Relaxed point defects in HfMgNa2Te4 (P2/m)

Each is one defect in a periodic cell, named by the atoms that it adds and removes. Nearby atoms may have rearranged, and its site needn't be the most stable one. Unless it was free, the lattice is the bulk crystal's, which may come from another functional.

Hf in place of one Na atom (Hf7Mg6Na11Te24, charge +3), loosely relaxed in r2SCAN:
48
Lattice="7.3706 -8.4308 0.0065 2.4363 8.4308 -7.4414 4.9343 8.4308 7.448" pbc="T T T"
Hf 2.462 8.415 -7.381
Te 3.592 6.32 -5.71
Te 7.452 0.135 -5.553
Te 10.908 2.14 -5.569
Te 7.5 4.166 -5.525
Na 5.048 8.429 -3.757
Na 8.477 -2.283 -3.699
Hf 8.591 2.109 -3.716
Na 4.763 4.222 -3.685
Na 8.705 6.497 -3.73
Te 9.687 0.055 -1.911
Te 6.275 2.079 -1.864
Te 9.734 4.081 -1.878
Te 6.221 6.333 -1.728
Te 6.248 10.569 -1.696
Te 6.11 -2.195 -1.556
Te 2.336 0.084 -1.547
Te 2.382 4.189 -1.528
Te 13.551 6.385 -1.524
Te 9.851 8.441 -1.54
Mg 11.128 2.071 -0.072
Hf 7.355 4.238 -0.06
Hf 7.343 8.455 -0.064
Hf 7.369 -4.187 0.043
Mg 3.572 -2.027 0.009
Hf 7.383 -0.023 -0.034
Mg 3.681 2.109 0.008
Mg 3.807 6.244 -0.005
Mg 11.053 6.313 -0.004
Mg 10.991 10.579 0.087
Hf 7.408 12.625 0.072
Te 4.993 0.031 1.532
Te 8.601 2.099 1.482
Te 8.568 6.267 1.539
Te 4.96 8.391 1.548
Te 8.639 -2.019 1.563
Te 5.04 4.132 1.553
Te 12.269 4.209 1.554
Te 8.5 10.507 1.703
Na 9.876 0.066 3.741
Na 6.271 2.091 3.718
Na 9.816 4.161 3.708
Na 2.614 4.347 3.696
Na 6.156 6.324 3.724
Na 6.042 10.555 3.734
Na 9.695 8.303 3.759
Te 7.356 4.259 5.898
Te 11.083 2.124 5.976

Hf in place of one Mg atom (Hf7Mg5Na12Te24, charge +2), loosely relaxed in r2SCAN:
48
Lattice="7.3706 -8.4308 0.0065 2.4363 8.4308 -7.4414 4.9343 8.4308 7.448" pbc="T T T"
Te 7.437 4.196 -5.785
Te 3.642 6.347 -5.811
Na 8.592 -2.108 -3.758
Na 4.912 4.242 -3.769
Na 8.594 2.105 -3.709
Na 12.248 4.252 -3.659
Na 8.594 6.325 -3.673
Na 4.897 8.41 -3.667
Te 6.234 14.773 -1.651
Te 6.217 -2.113 -1.641
Te 2.437 0.046 -1.612
Te 9.747 0.019 -1.642
Te 6.138 2.104 -1.627
Te 2.427 4.199 -1.593
Te 9.747 4.175 -1.623
Te 6.173 6.303 -1.628
Te 9.786 8.401 -1.582
Te 6.203 10.547 -1.649
Hf 7.294 -4.193 0.012
Mg 3.698 -2.159 -0.011
Hf 7.452 -0.013 -0.003
Hf 3.685 2.106 -0.001
Mg 11.065 2.102 0.038
Hf 7.438 4.257 -0.01
Mg 11.059 6.322 0.007
Mg 3.68 6.375 0.016
Hf 14.678 8.397 0.026
Hf 7.357 8.451 -0.008
Mg 11.052 10.545 -0.022
Hf 7.388 12.636 0.019
Te 4.947 0.018 1.597
Te 1.235 2.115 1.633
Te 8.515 2.105 1.648
Te 4.94 4.171 1.61
Te 12.331 4.246 1.601
Te 4.955 8.424 1.624
Te 12.37 8.473 1.644
Te 8.528 -2.1 1.654
Te 8.515 6.307 1.662
Te 8.543 10.538 1.658
Na 9.833 0.017 3.74
Na 9.845 4.2 3.723
Na 6.155 6.32 3.725
Na 9.862 8.405 3.673
Na 6.124 10.555 3.672
Na 6.187 2.095 3.782
Te 11.165 2.114 5.812
Te 7.355 4.225 5.831

Mg in place of one Hf atom (Hf11Mg13Na24Te48, charge -2), relaxed in r2SCAN:
96
Lattice="9.807 -8.4308 -7.4349 9.807 8.4308 -7.4349 2.498 0 14.8894" pbc="T T T"
Te 12.223 -4.183 -9.07
Te 16.019 -2.106 -9.072
Te 12.225 0 -9.063
Te 16.02 2.106 -9.072
Te 12.224 4.181 -9.068
Te 19.588 0 -9.037
Hf 9.809 -4.292 -7.438
Mg 13.474 -2.109 -7.431
Hf 9.808 -0.001 -7.436
Hf 17.186 0 -7.428
Mg 13.475 2.108 -7.43
Hf 9.811 4.291 -7.436
Te 14.783 -4.228 -5.828
Te 10.981 -2.096 -5.796
Te 18.362 -2.1 -5.771
Te 14.779 0 -5.819
Te 10.98 2.094 -5.796
Te 18.359 2.098 -5.767
Te 14.783 4.228 -5.828
Te 11.016 -6.249 -5.747
Te 11.014 6.247 -5.745
Na 8.592 -6.362 -3.777
Na 8.591 6.363 -3.773
Na 4.919 -4.216 -3.718
Na 12.259 -4.197 -3.742
Na 8.61 -2.107 -3.714
Na 15.957 -2.121 -3.726
Na 4.884 0 -3.686
Na 12.257 0 -3.74
Na 8.613 2.1 -3.713
Na 15.955 2.121 -3.724
Na 4.918 4.216 -3.718
Na 12.258 4.197 -3.742
Na 19.681 0 -3.623
Te 9.777 -4.23 -1.606
Te 6.217 -2.114 -1.628
Te 13.557 -2.106 -1.649
Te 2.479 -0.006 -1.638
Te 9.782 -0.002 -1.593
Te 17.114 -0.001 -1.626
Te 6.218 2.114 -1.629
Te 13.556 2.108 -1.649
Te 9.777 4.227 -1.606
Mg 11.056 -6.325 0.011
Hf 7.378 -4.218 0.019
Hf 14.736 -4.219 -0.002
Mg 3.611 -2.078 -0.011
Mg 11.058 -2.118 0.009
Mg 18.501 -2.079 0.033
Mg 0.002 -0.001 -0.001
Hf 7.354 0 0.019
Hf 14.761 0 0
Mg 3.609 2.076 -0.017
Mg 11.056 2.116 0.008
Mg 18.504 2.077 0.028
Hf 7.378 4.219 0.02
Hf 14.738 4.218 -0.001
Mg 11.059 6.324 0.007
Te 12.337 -4.228 1.624
Te 15.897 -2.115 1.648
Te 4.999 0.001 1.643
Te 12.332 0.001 1.611
Te 15.898 2.115 1.647
Te 12.335 4.227 1.621
Te 8.559 -2.108 1.667
Te 19.634 0.001 1.653
Te 8.557 2.107 1.668
Na 2.433 0 3.642
Na 6.164 -2.119 3.735
Na 13.5 -2.101 3.731
Na 17.229 0 3.705
Na 6.158 2.121 3.741
Na 13.503 2.107 3.732
Na 13.53 -6.365 3.786
Na 9.857 -4.199 3.761
Na 9.857 0 3.759
Na 9.853 4.197 3.762
Na 13.514 6.347 3.789
Te 11.103 -6.248 5.762
Te 7.331 -4.228 5.845
Te 3.758 -2.099 5.784
Te 11.134 -2.095 5.815
Te 7.336 0 5.837
Te 3.752 2.098 5.789
Te 11.134 2.096 5.814
Te 7.33 4.226 5.845
Te 11.098 6.248 5.766
Mg 8.639 -2.109 7.448
Hf 4.929 -0.001 7.448
Mg 8.642 2.108 7.449
Te 9.894 -4.183 9.083
Te 6.095 -2.108 9.092
Te 2.526 -0.001 9.055
Te 9.889 -0.001 9.082
Te 6.098 2.107 9.09
Te 9.895 4.182 9.085

One Na vacancy (Hf12Mg12Na23Te48, charge -1), relaxed in r2SCAN:
95
Lattice="9.807 -8.4308 -7.4349 9.807 8.4308 -7.4349 2.498 0 14.8894" pbc="T T T"
Te 16.014 -2.106 -9.075
Te 16.012 2.106 -9.076
Te 12.223 -4.217 -9.046
Te 12.21 -0.002 -9.047
Te 19.57 0.001 -9.01
Te 12.22 4.212 -9.05
Hf 9.819 -4.243 -7.428
Mg 13.499 -2.103 -7.426
Hf 9.812 0 -7.439
Hf 17.195 0.001 -7.428
Mg 13.496 2.101 -7.427
Hf 9.819 4.238 -7.429
Te 10.986 -6.338 -5.788
Te 14.767 -4.223 -5.82
Te 10.984 -2.116 -5.788
Te 18.341 -2.113 -5.767
Te 14.765 0.001 -5.811
Te 10.984 2.114 -5.785
Te 18.342 2.112 -5.766
Te 14.769 4.222 -5.821
Te 10.987 6.333 -5.788
Na 8.629 -6.346 -3.71
Na 12.257 -4.279 -3.711
Na 8.606 -2.11 -3.713
Na 15.94 -2.111 -3.708
Na 12.272 0 -3.71
Na 19.634 -0.001 -3.685
Na 8.608 2.11 -3.709
Na 15.942 2.111 -3.707
Na 12.289 4.279 -3.712
Na 8.634 6.346 -3.709
Te 6.205 -2.114 -1.653
Te 6.204 2.114 -1.653
Te 9.775 -4.223 -1.6
Te 13.562 -2.115 -1.635
Te 2.413 -0.005 -1.635
Te 9.784 -0.002 -1.607
Te 17.135 0 -1.598
Te 13.564 2.115 -1.631
Te 9.776 4.222 -1.601
Mg 11.055 -6.335 0.008
Hf 7.369 -4.216 0.008
Hf 14.727 -4.238 0.006
Mg 3.686 -2.095 0.006
Mg 11.05 -2.103 0.008
Mg 18.423 -2.113 0.015
Hf 0.028 -0.006 0.023
Hf 7.351 -0.001 0.008
Hf 14.737 -0.002 0.015
Mg 3.684 2.091 0.008
Mg 11.049 2.103 0.006
Mg 18.424 2.111 0.015
Hf 7.369 4.215 0.008
Hf 14.728 4.244 0.005
Mg 11.054 6.337 0.007
Te 12.33 -4.214 1.628
Te 4.975 0 1.592
Te 12.341 0.001 1.625
Te 19.701 -0.002 1.626
Te 12.326 4.216 1.626
Te 8.535 -2.108 1.657
Te 15.909 -2.106 1.659
Te 8.533 2.106 1.655
Te 15.909 2.106 1.657
Na 13.53 -6.313 3.74
Na 9.843 -4.221 3.743
Na 6.111 -2.085 3.723
Na 13.526 -2.117 3.74
Na 9.842 0 3.746
Na 17.205 -0.001 3.721
Na 6.11 2.085 3.723
Na 13.523 2.117 3.729
Na 9.825 4.21 3.738
Na 17.196 4.216 3.729
Na 13.518 6.31 3.727
Te 11.135 -6.331 5.802
Te 7.336 -4.209 5.832
Te 3.751 -2.092 5.799
Te 11.138 -2.108 5.808
Te 7.347 0 5.84
Te 3.753 2.1 5.801
Te 11.137 2.106 5.806
Te 7.333 4.209 5.833
Te 11.131 6.325 5.799
Hf 4.906 0.004 7.422
Mg 8.625 -2.112 7.454
Mg 8.625 2.113 7.454
Te 9.907 -4.222 9.074
Te 6.105 -2.1 9.099
Te 2.521 0.002 9.082
Te 9.913 0 9.064
Te 6.106 2.105 9.099
Te 9.909 4.222 9.074
Na 7.412 0.001 11.151
Na 7.407 4.222 11.165

Na in place of one Mg atom (Hf12Mg11Na25Te48, charge -1), relaxed in r2SCAN:
96
Lattice="9.807 -8.4308 -7.4349 9.807 8.4308 -7.4349 2.498 0 14.8894" pbc="T T T"
Na 14.729 0.002 -11.16
Te 12.141 -4.108 -9.131
Te 16.01 -2.102 -9.073
Te 16.006 2.11 -9.067
Te 12.207 0.012 -9.039
Te 19.578 0.014 -9.05
Te 12.21 4.209 -9.038
Hf 9.85 -4.219 -7.464
Mg 13.494 -2.116 -7.433
Hf 17.188 0.004 -7.42
Mg 13.493 2.11 -7.428
Te 10.879 -6.326 -5.755
Te 10.977 -2.104 -5.789
Te 18.382 -2.086 -5.784
Te 14.778 0.009 -5.818
Te 10.978 2.109 -5.793
Te 18.355 2.111 -5.77
Te 14.776 4.213 -5.82
Te 10.974 6.325 -5.791
Te 14.837 -4.112 -5.734
Na 8.535 -6.331 -3.72
Na 4.932 -4.216 -3.723
Na 12.273 -4.24 -3.733
Na 8.589 -2.102 -3.713
Na 15.991 -2.061 -3.685
Na 4.901 0.009 -3.694
Na 12.258 0.002 -3.701
Na 19.65 0.001 -3.687
Na 8.643 2.104 -3.706
Na 15.947 2.117 -3.705
Na 4.894 4.206 -3.689
Na 12.245 4.216 -3.707
Na 8.593 6.328 -3.71
Te 2.338 -0.102 -1.696
Te 6.298 2.109 -1.674
Te 9.767 -4.227 -1.619
Te 6.201 -2.107 -1.639
Te 13.578 -2.108 -1.639
Te 9.78 -0.019 -1.582
Te 17.143 0.017 -1.592
Te 13.564 2.114 -1.63
Te 9.778 4.241 -1.586
Mg 11.051 -6.32 -0.002
Hf 7.382 -4.214 0.016
Hf 14.742 -4.211 0.012
Mg 3.685 -2.091 0.007
Mg 11.054 -2.111 0.001
Mg 18.428 -2.112 0.026
Hf 7.326 0.011 0.038
Hf 14.74 0.002 0.011
Na 3.684 2.108 -0.002
Mg 11.034 2.113 -0.017
Mg 18.45 2.11 0.045
Hf 7.327 4.211 0.04
Hf 14.744 4.221 0.014
Mg 11.056 6.332 0.003
Te 12.339 -4.221 1.62
Te 8.576 -2.12 1.649
Te 12.338 0.021 1.617
Te 19.705 -0.021 1.61
Te 12.338 4.205 1.621
Te 15.906 -2.108 1.663
Te 5.034 -0.097 1.706
Te 8.549 2.111 1.669
Te 15.918 2.109 1.655
Na 9.853 -4.209 3.732
Na 6.199 -2.156 3.743
Na 13.487 -2.054 3.71
Na 2.474 0.007 3.7
Na 9.832 0 3.723
Na 6.143 2.119 3.709
Na 13.536 2.117 3.734
Na 9.821 4.222 3.727
Na 13.478 6.275 3.723
Na 13.536 -6.314 3.753
Te 11.127 -6.316 5.792
Te 7.344 -4.229 5.842
Te 3.776 -2.105 5.796
Te 11.102 -2.088 5.811
Te 7.339 0.01 5.837
Te 3.766 2.11 5.797
Te 11.127 2.112 5.796
Te 7.341 4.209 5.84
Te 11.098 6.307 5.815
Hf 4.934 0.001 7.447
Hf 12.292 0.005 7.448
Hf 12.294 4.215 7.449
Mg 8.622 -2.097 7.459
Mg 8.625 2.112 7.463
Te 9.895 -4.187 9.048
Te 6.095 -2.102 9.1
Te 2.53 0.013 9.058
Te 9.903 0.018 9.081
Te 6.104 2.111 9.099
Te 9.908 4.206 9.084
Hf 2.541 0.013 14.854
